Relaxed structures from a DFT study of Ru(C2H5)F4 adsorbed on Al-terminated RuAl(100)

They can include metastable forms and reference structures, such as a clean host or a free molecule. Learned potentials proposed many of the starting structures, and made any amorphous part.

A slab (Al48C2F4H5Ru37), relaxed in rev-vdW-DF2 with the first 48 atoms held:
96
Lattice="10.7907 0 0 -4.1503 9.9606 0 0 0 27.5" pbc="T T F"
Al 0 0 6
Al 4.15 0.83 6
Al 8.3 1.66 6
Al 1.66 2.49 6
Al 5.81 3.32 6
Al -0.83 4.15 6
Al 3.32 4.98 6
Al 7.471 5.81 6
Al 0.83 6.64 6
Al 4.98 7.471 6
Al -1.66 8.3 6
Al 2.49 9.131 6
Ru 2.075 0.415 7.496
Ru 6.225 1.245 7.496
Ru -0.415 2.075 7.496
Ru 3.735 2.905 7.496
Ru 7.886 3.735 7.496
Ru 1.245 4.565 7.496
Ru 5.395 5.395 7.496
Ru -1.245 6.225 7.496
Ru 2.905 7.056 7.496
Ru 7.055 7.886 7.496
Ru 0.415 8.716 7.496
Ru 4.565 9.546 7.496
Al 0 0 8.993
Al 4.15 0.83 8.993
Al 8.3 1.66 8.993
Al 1.66 2.49 8.993
Al 5.81 3.32 8.993
Al -0.83 4.15 8.993
Al 3.32 4.98 8.993
Al 7.471 5.81 8.993
Al 0.83 6.64 8.993
Al 4.98 7.471 8.993
Al -1.66 8.3 8.993
Al 2.49 9.131 8.993
Ru 2.075 0.415 10.489
Ru 6.225 1.245 10.489
Ru -0.415 2.075 10.489
Ru 3.735 2.905 10.489
Ru 7.886 3.735 10.489
Ru 1.245 4.565 10.489
Ru 5.395 5.395 10.489
Ru -1.245 6.225 10.489
Ru 2.905 7.056 10.489
Ru 7.055 7.886 10.489
Ru 0.415 8.716 10.489
Ru 4.565 9.546 10.489
Al 0.002 0.002 11.976
Al 4.161 0.837 11.992
Al 8.289 1.654 11.993
Al 1.658 2.489 11.976
Al 5.809 3.308 11.993
Al -0.836 4.144 11.969
Al 3.321 4.983 11.976
Al 7.466 5.803 11.969
Al 0.834 6.648 11.969
Al 4.98 7.467 11.976
Al -1.655 8.307 11.969
Al 2.492 9.143 11.992
Ru 2.094 0.42 13.532
Ru 6.226 1.245 13.543
Ru -0.433 2.071 13.531
Ru 3.746 2.898 13.534
Ru 7.87 3.714 13.527
Ru 1.236 4.571 13.517
Ru 5.398 5.375 13.533
Ru -1.245 6.226 13.506
Ru 2.902 7.075 13.532
Ru 7.064 7.88 13.517
Ru 0.43 8.738 13.526
Ru 4.554 9.552 13.535
Al 1.659 2.493 14.784
Al -0.851 4.147 14.784
Al 3.317 4.98 14.785
Al 7.475 5.79 14.786
Al 0.825 6.661 14.785
Al 4.983 7.47 14.785
Al -1.639 8.304 14.785
Al -4.149 9.959 14.785
Al 4.16 0.835 14.975
Al 8.292 1.657 14.969
Al 5.809 3.309 14.977
Al 2.489 9.14 14.974
Ru 6.219 1.245 16.713
F 4.124 0.82 16.76
F 8.314 1.678 16.753
F 5.805 3.342 16.765
F 2.479 9.108 16.761
C 6.14 1.238 18.784
H 5.251 0.624 19.009
H 5.937 2.288 19.057
H 3.471 9.637 19.107
H 8.269 1.33 19.238
C 7.393 0.699 19.444
H 7.268 0.658 20.541

A slab (Al48C2F4H5Ru37), relaxed in rev-vdW-DF2 with the first 48 atoms held:
96
Lattice="10.7907 0 0 -4.1503 9.9606 0 0 0 27.5" pbc="T T F"
Al 0 0 6
Al 4.15 0.83 6
Al 8.3 1.66 6
Al 1.66 2.49 6
Al 5.81 3.32 6
Al -0.83 4.15 6
Al 3.32 4.98 6
Al 7.471 5.81 6
Al 0.83 6.64 6
Al 4.98 7.471 6
Al -1.66 8.3 6
Al 2.49 9.131 6
Ru 2.075 0.415 7.496
Ru 6.225 1.245 7.496
Ru -0.415 2.075 7.496
Ru 3.735 2.905 7.496
Ru 7.886 3.735 7.496
Ru 1.245 4.565 7.496
Ru 5.395 5.395 7.496
Ru -1.245 6.225 7.496
Ru 2.905 7.056 7.496
Ru 7.055 7.886 7.496
Ru 0.415 8.716 7.496
Ru 4.565 9.546 7.496
Al 0 0 8.993
Al 4.15 0.83 8.993
Al 8.3 1.66 8.993
Al 1.66 2.49 8.993
Al 5.81 3.32 8.993
Al -0.83 4.15 8.993
Al 3.32 4.98 8.993
Al 7.471 5.81 8.993
Al 0.83 6.64 8.993
Al 4.98 7.471 8.993
Al -1.66 8.3 8.993
Al 2.49 9.131 8.993
Ru 2.075 0.415 10.489
Ru 6.225 1.245 10.489
Ru -0.415 2.075 10.489
Ru 3.735 2.905 10.489
Ru 7.886 3.735 10.489
Ru 1.245 4.565 10.489
Ru 5.395 5.395 10.489
Ru -1.245 6.225 10.489
Ru 2.905 7.056 10.489
Ru 7.055 7.886 10.489
Ru 0.415 8.716 10.489
Ru 4.565 9.546 10.489
Al 4.149 0.817 11.992
Al 8.294 1.654 11.97
Al 1.661 2.494 11.976
Al 5.807 3.312 11.97
Al -0.826 4.158 11.97
Al 3.32 4.977 11.976
Al 7.477 5.817 11.97
Al 0.831 6.653 11.993
Al 4.983 7.472 11.976
Al -1.649 8.306 11.993
Al 2.479 9.125 11.992
Al 6.638 9.959 11.976
Ru 2.085 0.408 13.532
Ru 6.211 1.223 13.53
Ru -0.424 2.081 13.517
Ru 3.738 2.886 13.532
Ru 7.886 3.735 13.507
Ru 1.242 4.585 13.532
Ru 5.404 5.389 13.517
Ru -1.23 6.248 13.528
Ru 2.895 7.061 13.532
Ru 7.075 7.89 13.532
Ru 0.415 8.716 13.543
Ru 4.547 9.541 13.531
Al -0.001 0.002 14.784
Al 8.28 1.656 14.786
Al 1.657 2.49 14.784
Al 5.815 3.3 14.786
Al -0.835 4.171 14.786
Al 3.323 4.98 14.784
Al 7.491 5.814 14.786
Al 4.981 7.468 14.783
Al 4.148 0.82 14.972
Al 0.831 6.652 14.976
Al -1.65 8.305 14.976
Al 2.482 9.124 14.97
Ru 0.413 8.713 16.713
F 4.133 0.847 16.758
F 0.836 6.617 16.762
F -1.684 8.298 16.762
F 2.513 9.119 16.755
C 0.371 8.67 18.785
H 0.741 7.663 19.043
H -0.703 8.737 19.032
H 4.976 0.807 19.147
H 2.249 9.698 19.181
C 1.182 9.769 19.439
H 1.108 9.706 20.54
